Relaxed structures: C2/c V2Se9(110) on C2/m Ga2O3(100)

1 cell of V2Se9(110) on 4 of Ga2O3(100), with [001] along [021]; the film is strained by +4.1% and +1.8% in the plane and −2.1% along its normal. The learned potential PET-MAD placed the film on the substrate, for up to three pairs of terminations. DFT then relaxed up to 6 Å on each side of the interface, with the rest of the substrate held and the rest of the film rigid, and the same atoms of each slab alone.

The interface (64 Ga, 96 O, 54 Se and 12 V atoms), relaxed in r2SCAN+rVV10:
226
Lattice="6.0793 5.807 0 -6.0793 5.807 0 0 0 60.48" pbc="T T F"
O -4.56 4.522 6.905
O -1.52 4.522 6.905
O 1.52 4.522 6.905
O 4.559 4.522 6.905
O -4.562 7.026 6.887
O -1.522 7.026 6.887
O 1.518 7.026 6.887
O 4.557 7.026 6.887
Ga -3.042 5.777 7.164
Ga -0.002 5.777 7.164
Ga 3.038 5.777 7.164
Ga -0.002 11.584 7.164
Ga -1.52 2.866 7.764
Ga 1.519 2.866 7.764
Ga -1.52 8.673 7.764
Ga 1.519 8.673 7.764
O 0 2.854 8.826
O -3.04 8.661 8.826
O 0 8.661 8.826
O 3.039 8.661 8.826
O -3.04 5.8 9.055
O 0 5.8 9.055
O 3.04 5.8 9.055
O 0 11.607 9.055
Ga -4.559 5.769 10.069
Ga -1.52 5.769 10.069
Ga 1.52 5.769 10.069
Ga 4.559 5.769 10.069
Ga -3.042 2.958 10.775
Ga -0.002 2.958 10.775
Ga 3.038 2.958 10.775
Ga -0.002 8.765 10.775
O -1.522 4.153 10.91
O 1.518 4.153 10.91
O -1.522 9.96 10.91
O 1.518 9.96 10.91
O -1.521 1.573 10.98
O 1.519 1.573 10.98
O -1.521 7.38 10.98
O 1.519 7.38 10.98
O 0 2.749 12.799
O -3.04 8.556 12.799
O 0 8.556 12.799
O 3.04 8.556 12.799
O 0 0.141 12.886
O -3.04 5.948 12.886
O 0 5.948 12.886
O 3.04 5.948 12.886
Ga -4.559 7.16 12.967
Ga -1.52 7.16 12.967
Ga 1.52 7.16 12.967
Ga 4.559 7.16 12.967
Ga -3.04 4.341 13.774
Ga 0 4.341 13.774
Ga 3.04 4.341 13.774
Ga 0 10.148 13.774
O -1.52 4.299 14.813
O 1.52 4.299 14.813
O -1.52 10.106 14.813
O 1.52 10.106 14.813
O -1.52 1.485 14.897
O 1.52 1.485 14.897
O -1.52 7.292 14.897
O 1.52 7.292 14.897
Ga 0 1.442 15.936
Ga -3.04 7.249 15.936
Ga 0 7.249 15.936
Ga 3.04 7.249 15.936
Ga -4.559 4.431 16.743
Ga -1.52 4.431 16.743
Ga 1.52 4.431 16.743
Ga 4.559 4.431 16.743
O -3.04 5.643 16.823
O 0 5.643 16.823
O 3.04 5.643 16.823
O 0 11.45 16.823
O -3.04 3.035 16.911
O 0 3.035 16.911
O 3.04 3.035 16.911
O 0 8.842 16.911
O -1.52 4.206 18.74
O 1.52 4.206 18.74
O -1.52 10.013 18.74
O 1.52 10.013 18.74
O -1.52 1.599 18.828
O 1.52 1.599 18.828
O -1.52 7.405 18.828
O 1.52 7.405 18.828
Ga 0 2.811 18.908
Ga -3.04 8.618 18.908
Ga 0 8.618 18.908
Ga 3.04 8.618 18.908
Ga -4.559 5.799 19.716
Ga -1.52 5.799 19.716
Ga 1.52 5.799 19.716
Ga 4.559 5.799 19.716
O -3.04 2.943 20.838
O 0 2.943 20.838
O 3.04 2.943 20.838
O -3.04 5.756 20.754
O 0 5.756 20.754
O 3.04 5.756 20.754
O 0 8.749 20.838
O 0 11.563 20.754
Ga -1.52 2.9 21.877
Ga 1.52 2.9 21.877
Ga -1.52 8.707 21.877
Ga 1.52 8.707 21.877
Ga 0 0.081 22.685
Ga -3.04 5.888 22.685
Ga 0 5.888 22.685
Ga 3.04 5.888 22.685
O -4.559 7.1 22.765
O -1.52 7.1 22.765
O 1.52 7.1 22.765
O 4.559 7.1 22.765
O -4.559 4.492 22.853
O -1.52 4.492 22.853
O 1.52 4.492 22.853
O 4.559 4.492 22.853
O 3.032 3.1 24.73
O -3.042 5.653 24.66
O 0.016 5.666 24.677
O 3.027 5.689 24.685
O 0.004 8.88 24.746
O -0.006 11.474 24.664
O -3.043 3.064 24.798
O 0.009 3.09 24.778
Ga -1.52 10.092 24.85
Ga -1.518 4.272 24.856
Ga 1.529 4.304 24.881
Ga 1.516 10.078 24.853
Ga -3.055 7.28 25.542
Ga -0.025 1.462 25.601
Ga 0.015 7.271 25.607
Ga 3.021 7.269 25.685
O -4.559 7.245 26.578
O -1.541 7.241 26.557
O 1.49 7.198 26.704
O 4.565 7.175 26.664
O -4.582 4.396 26.789
O -1.495 4.4 26.782
O 4.557 4.425 26.771
O 1.578 4.434 26.866
Ga -3.034 4.364 27.798
Ga -0.021 10.261 27.844
Ga 0.013 4.397 27.859
Ga 3.108 4.351 27.897
Ga -1.563 7.215 28.437
Ga -4.548 7.246 28.466
O 3.029 8.457 28.508
Ga -1.467 1.486 28.582
Ga 1.351 7.469 28.619
O 0.008 2.737 28.683
O -3.046 5.969 28.73
O -0.073 6.029 28.736
O -3.025 8.467 28.656
O -0.157 8.617 28.677
O 0.088 0.23 28.794
O 3.503 5.705 29.157
Se 2.051 3.475 30.927
Se 1.513 7.182 31.053
V 3.52 5.595 31.204
Se 3.649 8.042 31.385
Se -0.963 9.59 32.024
Se -1.608 6.579 32.468
Se -3.88 6.215 32.607
Se 0.725 3.781 32.848
Se 5.25 5.984 32.85
V -3.079 8.521 33.247
Se 2.536 5.257 33.562
Se 1.709 8.696 34.646
Se -1.95 3.784 34.651
V -2.58 6.291 34.79
Se -1.731 8.598 35.368
Se 2.09 2.42 35.581
Se -4.746 4.983 35.653
Se -0.305 5.555 35.659
Se 3.821 6.697 36.703
V -3.132 3.278 36.844
Se -2.021 5.671 37.27
Se -1.05 2.403 37.929
Se 0.87 8.194 37.911
Se 1.84 4.933 38.582
V 2.95 7.32 38.999
Se -4.011 3.905 39.14
Se 0.161 4.964 40.21
Se 4.55 5.625 40.26
Se 1.823 1.92 40.389
Se -2.027 8.22 40.448
V 2.427 4.275 41.07
Se -1.977 1.936 41.192
Se 1.725 6.804 41.222
Se -2.493 5.301 42.502
Se 1.201 10.17 42.531
V -3.183 7.829 42.661
Se 1.271 3.889 43.28
Se 3.501 4.377 43.345
Se -5.314 6.481 43.464
Se -0.924 7.126 43.534
Se 3.224 8.199 44.584
V -3.728 4.779 44.725
Se -2.618 7.172 45.151
Se -1.647 3.905 45.81
Se 0.273 9.696 45.792
Se 1.244 6.434 46.463
V 2.354 8.822 46.88
Se -4.607 5.406 47.021
Se -0.436 6.465 48.091
Se 3.953 7.126 48.141
Se 3.443 3.959 48.203
Se 1.221 3.384 48.299
V 1.833 5.78 48.928
Se -2.554 3.404 49.122
Se 1.143 8.294 49.092
Se -2.929 6.732 49.981
V 2.426 3.574 50.474
Se 5.939 5.854 50.814
Se 0.698 5.357 51.122
Se 2.929 5.925 51.185
Se -1.237 8.885 51.288
Se 0.269 2.261 51.562
V -4.05 6.388 51.912
Se -4.013 4.029 52.445
Se -3.006 8.637 52.803
Se -2.585 5.429 53.579

The strained slab of C2/c V2Se9(110) alone (54 Se and 12 V atoms), relaxed in r2SCAN+rVV10:
66
Lattice="6.0793 5.807 0 -6.0793 5.807 0 0 0 38.4" pbc="T T F"
Se 1.864 6.493 7.392
Se 2.271 3.399 8.2
Se 3.085 7.996 8.632
V 3.278 5.627 9.12
Se -1.02 9.803 9.494
Se 0.476 3.184 9.705
Se -3.682 6.194 9.869
Se -1.448 6.766 9.961
Se 5.42 6.26 10.185
V 2.868 2.767 10.55
Se 2.139 5.309 11.058
Se 1.816 8.662 11.922
Se -1.867 3.823 11.952
V -2.572 6.319 12.134
Se 1.862 2.311 12.8
Se -1.994 8.713 12.775
Se -4.733 4.943 12.89
Se -0.288 5.66 13.013
Se 3.809 6.706 14.003
V -3.143 3.287 14.144
Se -2.033 5.679 14.57
Se -1.061 2.412 15.229
Se 0.858 8.203 15.211
Se 1.829 4.941 15.882
V 2.939 7.329 16.299
Se -4.022 3.913 16.44
Se 0.15 4.973 17.51
Se 4.538 5.634 17.56
Se 1.812 1.928 17.689
Se -2.038 8.228 17.748
V 2.416 4.283 18.37
Se -1.988 1.944 18.492
Se 1.713 6.813 18.522
Se -2.504 5.31 19.802
Se 1.19 10.179 19.831
V -3.195 7.838 19.961
Se 1.26 3.898 20.58
Se 3.49 4.386 20.645
Se -5.325 6.49 20.764
Se -0.935 7.135 20.834
Se 3.213 8.207 21.884
V -3.74 4.788 22.025
Se -2.629 7.181 22.451
Se -1.658 3.913 23.11
Se 0.262 9.704 23.092
Se 1.233 6.443 23.763
V 2.343 8.83 24.18
Se -4.618 5.415 24.321
Se -0.447 6.474 25.391
Se 3.942 7.135 25.441
Se 3.432 3.968 25.503
Se 1.21 3.393 25.599
V 1.822 5.788 26.228
Se -2.566 3.413 26.422
Se 1.132 8.302 26.392
Se -2.94 6.741 27.281
V 2.415 3.583 27.774
Se 5.928 5.863 28.114
Se 0.686 5.365 28.422
Se 2.917 5.934 28.485
Se -1.248 8.894 28.588
Se 0.258 2.27 28.862
V -4.061 6.397 29.212
Se -4.024 4.037 29.745
Se -3.017 8.646 30.103
Se -2.596 5.438 30.879
